Relaxed structures: Pmmn Ag3Sn(100) on R-3m RbTbSe2(10-14)

4 cells of Ag3Sn(100) on 3 of RbTbSe2(10-14), with [001] along [3-2-1-1]; the film is strained by −1.2% and −4.5% in the plane and +3.8% along its normal. The learned potential PET-MAD placed the film on the substrate, for up to three pairs of terminations. DFT then relaxed up to 6 Å on each side of the interface, with the rest of the substrate held and the rest of the film rigid, and the same atoms of each slab alone.

The interface (60 Ag, 18 Rb, 36 Se, 20 Sn and 18 Tb atoms), relaxed in r2SCAN+rVV10:
152
Lattice="4.2151 9.2788 0 -8.4301 9.2788 0 0 0 43.2" pbc="T T F"
Se 0.002 2.417 7.089
Rb -6.317 8.933 7.082
Rb -2.102 8.933 7.082
Rb 2.113 8.933 7.082
Se -4.213 11.696 7.089
Se 0.002 11.696 7.089
Se -4.215 6.226 7.534
Se 0 6.226 7.534
Se -4.215 15.505 7.534
Tb -2.109 4.225 7.569
Tb -6.324 13.504 7.569
Tb -2.109 13.504 7.569
Se -2.108 4.298 10.325
Se -6.323 13.577 10.325
Se -2.108 13.577 10.325
Rb 0.001 1.586 10.397
Tb -4.217 6.304 10.414
Tb -0.002 6.304 10.414
Rb -4.214 10.864 10.397
Rb 0.001 10.864 10.397
Tb -4.217 15.583 10.414
Se -6.324 8.229 10.625
Se -2.109 8.229 10.625
Se 2.106 8.229 10.625
Se -4.215 6.204 13.321
Se 0 6.204 13.321
Se -4.215 15.482 13.321
Rb -2.107 3.535 13.536
Tb -6.323 8.174 13.536
Tb -2.108 8.174 13.536
Tb 2.107 8.174 13.536
Rb -6.323 12.813 13.536
Rb -2.108 12.813 13.536
Se 0 0.866 13.751
Se -4.215 10.145 13.751
Se 0 10.145 13.751
Se -6.323 8.118 16.429
Se -2.107 8.118 16.429
Se 2.107 8.118 16.429
Tb 0 0.81 16.644
Rb -4.215 5.449 16.644
Rb 0 5.449 16.644
Tb -4.215 10.089 16.644
Tb 0 10.089 16.644
Rb -4.215 14.728 16.644
Se -2.107 2.78 16.859
Se -6.323 12.059 16.859
Se -2.107 12.059 16.859
Se 0.013 0.726 19.535
Se -4.215 10.011 19.53
Se -0.004 10.002 19.523
Rb -6.322 7.338 19.636
Tb -2.102 2.674 19.742
Tb -6.318 11.974 19.742
Tb -2.11 11.977 19.745
Rb -2.109 7.349 19.815
Rb 2.122 7.343 19.759
Se -4.191 4.663 19.94
Se -0.005 4.672 19.969
Se -4.219 13.938 19.98
Se -2.099 2.608 22.608
Se -6.325 11.903 22.636
Se -2.095 11.919 22.614
Tb 0.013 4.595 22.804
Rb -4.219 9.25 22.844
Rb -0.034 9.261 22.84
Tb 0.037 13.81 22.767
Se -2.059 15.804 22.772
Tb -4.219 13.851 22.854
Rb -4.209 18.53 22.929
Se 2.11 6.491 23.033
Se -2.11 6.505 23.261
Sn -1.723 15.686 25.474
Ag -6.361 12.123 25.557
Ag 1.833 5.794 25.711
Ag 1.262 11.627 25.829
Ag -3.294 5.205 25.898
Ag -0.844 6.957 25.876
Ag -1.355 12.811 25.871
Sn -3.746 11.034 26.027
Ag -3.974 13.92 26.049
Sn -0.539 4.01 26.077
Ag -3.522 8.126 26.113
Sn 1.523 8.744 26.106
Ag -6.122 9.255 26.094
Ag -1.151 9.862 26.094
Ag -4.274 16.782 26.098
Ag -0.297 1.17 26.156
Sn -5.719 13.725 28.333
Ag -2.246 3.843 28.426
Ag 0.116 5.633 28.417
Ag 0.395 2.702 28.541
Sn -2.531 6.745 28.459
Ag 2.452 7.316 28.478
Ag -0.162 8.483 28.515
Ag 2.226 10.259 28.539
Ag -5.404 10.831 28.461
Sn -0.4 11.426 28.464
Ag -3.033 12.575 28.505
Ag -0.688 14.294 28.498
Ag -3.307 15.422 28.533
Ag -5.146 7.928 28.557
Sn -7.762 9.058 28.55
Ag -2.804 9.657 28.556
Ag -0.313 1.155 30.987
Sn -0.587 4.047 30.986
Ag -3.227 5.181 30.986
Ag 1.794 5.795 30.987
Ag -0.848 6.964 30.986
Ag -3.475 8.114 30.987
Sn 1.521 8.686 30.986
Ag -6.117 9.283 30.986
Ag -1.12 9.821 30.986
Sn -3.748 11.006 30.986
Ag 1.259 11.603 30.986
Ag -6.389 12.141 30.986
Ag -1.367 12.754 30.987
Ag -4.01 13.923 30.986
Sn -1.64 15.646 30.986
Ag -4.281 16.78 30.986
Sn -2.502 6.756 33.446
Sn -7.771 9.075 33.446
Sn -0.394 11.395 33.446
Sn -5.663 13.715 33.446
Ag 0.368 2.699 33.481
Ag -2.219 3.832 33.489
Ag 0.123 5.572 33.475
Ag 2.475 7.339 33.481
Ag -5.146 7.892 33.475
Ag -0.112 8.471 33.489
Ag -2.794 9.658 33.481
Ag 2.231 10.212 33.475
Ag -5.381 10.791 33.489
Ag -3.038 12.531 33.475
Ag -0.686 14.298 33.481
Ag -3.273 15.43 33.489
Ag -0.323 1.148 35.898
Ag -3.233 5.185 35.948
Ag 1.784 5.788 35.898
Ag -0.846 6.941 35.906
Ag -3.485 8.107 35.898
Ag -6.115 9.26 35.906
Ag -1.125 9.824 35.948
Ag 1.262 11.58 35.906
Ag -6.394 12.144 35.948
Ag -1.377 12.747 35.898
Ag -4.007 13.9 35.906
Ag -4.287 16.783 35.948
Sn -0.593 4.033 36.155
Sn 1.514 8.672 36.155
Sn -3.755 10.992 36.155
Sn -1.647 15.631 36.155

The strained slab of Pmmn Ag3Sn(100) alone (60 Ag and 20 Sn atoms), relaxed in r2SCAN+rVV10:
80
Lattice="4.2151 9.2788 0 -8.4301 9.2788 0 0 0 24" pbc="T T F"
Sn -0.622 4.044 6.909
Sn 1.485 8.684 6.909
Sn -3.784 11.004 6.909
Sn -1.676 15.643 6.91
Ag -3.262 5.192 7.026
Ag -1.155 9.832 7.027
Ag -6.423 12.151 7.026
Ag -4.315 16.79 7.027
Ag -0.357 1.162 7.058
Ag 1.751 5.801 7.058
Ag -0.873 6.947 7.059
Ag -3.518 8.121 7.058
Ag -6.142 9.266 7.058
Ag 1.235 11.586 7.058
Ag -1.411 12.76 7.057
Ag -4.034 13.906 7.058
Ag 0.357 2.704 9.508
Ag -2.24 3.846 9.502
Ag 0.111 5.599 9.521
Sn -2.518 6.766 9.519
Ag 2.464 7.344 9.507
Ag -5.158 7.919 9.521
Ag -0.133 8.485 9.502
Sn -7.787 9.086 9.519
Ag -2.804 9.662 9.509
Ag 2.219 10.239 9.521
Ag -5.401 10.805 9.501
Sn -0.41 11.406 9.519
Ag -3.05 12.558 9.521
Sn -5.679 13.725 9.519
Ag -0.697 14.303 9.507
Ag -3.295 15.444 9.504
Ag -0.326 1.161 12.002
Sn -0.6 4.053 12.001
Ag -3.24 5.187 12.001
Ag 1.781 5.8 12.002
Ag -0.861 6.969 12.001
Ag -3.488 8.12 12.002
Sn 1.508 8.692 12.001
Ag -6.13 9.289 12.001
Ag -1.133 9.827 12.001
Sn -3.761 11.012 12.001
Ag 1.246 11.609 12.001
Ag -6.402 12.146 12.001
Ag -1.38 12.76 12.002
Ag -4.022 13.928 12.001
Sn -1.654 15.651 12.001
Ag -4.294 16.786 12.001
Ag 0.355 2.705 14.495
Ag -2.232 3.838 14.503
Ag 0.11 5.578 14.489
Sn -2.515 6.762 14.461
Ag 2.462 7.344 14.495
Ag -5.159 7.898 14.489
Ag -0.125 8.477 14.503
Sn -7.784 9.081 14.461
Ag -2.807 9.664 14.495
Ag 2.218 10.217 14.489
Ag -5.394 10.797 14.503
Sn -0.407 11.401 14.461
Ag -3.051 12.537 14.489
Sn -5.676 13.721 14.461
Ag -0.699 14.303 14.495
Ag -3.286 15.436 14.503
Ag -0.336 1.154 16.913
Ag 1.771 5.794 16.913
Ag -0.859 6.946 16.92
Ag -3.498 8.113 16.913
Ag -6.128 9.266 16.92
Ag 1.249 11.586 16.92
Ag -1.39 12.753 16.913
Ag -4.02 13.905 16.92
Ag -3.246 5.19 16.962
Ag -1.138 9.83 16.962
Ag -6.407 12.15 16.962
Ag -4.3 16.789 16.962
Sn -0.606 4.038 17.17
Sn 1.501 8.678 17.17
Sn -3.768 10.998 17.17
Sn -1.66 15.637 17.17
